Relaxed point defects in WTe2 (P63/mmc)

Each is one defect in a periodic cell, named by the atoms that it adds and removes. Nearby atoms may have rearranged, and its site needn't be the most stable one. Unless it was free, the lattice is the bulk crystal's, which may come from another functional.

One Te vacancy (Te47W24), relaxed in r2SCAN+rVV10:
71
Lattice="-10.6167 -6.1296 0 10.6167 -6.1296 0 0 0 14.2121" pbc="T T T"
Te -3.541 -8.172 1.748
Te 0 -8.161 1.749
Te 3.541 -8.172 1.748
Te -8.837 -5.114 1.749
Te 8.837 -5.114 1.749
Te 0 -2.045 1.748
Te -5.306 -5.107 1.753
Te -1.771 -5.107 1.753
Te 1.771 -5.107 1.753
Te 5.306 -5.107 1.753
Te -3.539 -2.045 1.753
Te 3.539 -2.045 1.753
W 0 -10.216 3.531
W -3.539 -10.214 3.55
W 3.539 -10.214 3.55
W -5.308 -7.151 3.552
W -1.771 -7.152 3.55
W 1.771 -7.152 3.55
W 5.308 -7.151 3.552
W -3.539 -4.086 3.555
W 0 -4.086 3.552
W 3.539 -4.086 3.555
W -1.768 -1.023 3.55
W 1.768 -1.023 3.55
Te -1.76 -11.232 5.342
Te 1.76 -11.232 5.342
Te 0 -8.184 5.342
Te -3.537 -8.174 5.352
Te 3.537 -8.174 5.352
Te -5.312 -5.107 5.352
Te -1.768 -5.112 5.352
Te 1.768 -5.112 5.352
Te 5.312 -5.107 5.352
Te -3.536 -2.04 5.352
Te 0 -2.041 5.352
Te 3.536 -2.04 5.352
Te -5.285 -7.165 8.817
Te 5.285 -7.165 8.817
Te -3.539 -4.086 8.828
Te 0 -4.059 8.817
Te 3.539 -4.086 8.828
Te -3.413 -10.228 8.881
Te 3.413 -10.228 8.881
Te -1.696 -7.255 8.881
Te 1.696 -7.255 8.881
Te -8.9 -7.036 8.881
Te 8.9 -7.036 8.881
W -7.058 -8.153 10.621
W -3.528 -8.179 10.649
W 3.528 -8.179 10.649
W 7.058 -8.153 10.621
W -5.315 -5.135 10.621
W -1.742 -5.101 10.621
W 1.742 -5.101 10.621
W 5.315 -5.135 10.621
W 0 -2.03 10.649
W -1.537 -11.103 10.704
W 1.537 -11.103 10.704
W 0 -8.442 10.704
Te -5.305 -7.153 12.438
Te -1.722 -7.168 12.411
Te 1.722 -7.168 12.411
Te 5.305 -7.153 12.438
Te -8.838 -7.102 12.411
Te 8.838 -7.102 12.411
Te -7.116 -4.119 12.411
Te -3.539 -4.086 12.405
Te 0 -4.082 12.438
Te 3.539 -4.086 12.405
Te 7.116 -4.119 12.411
Te 0 -10.216 12.728
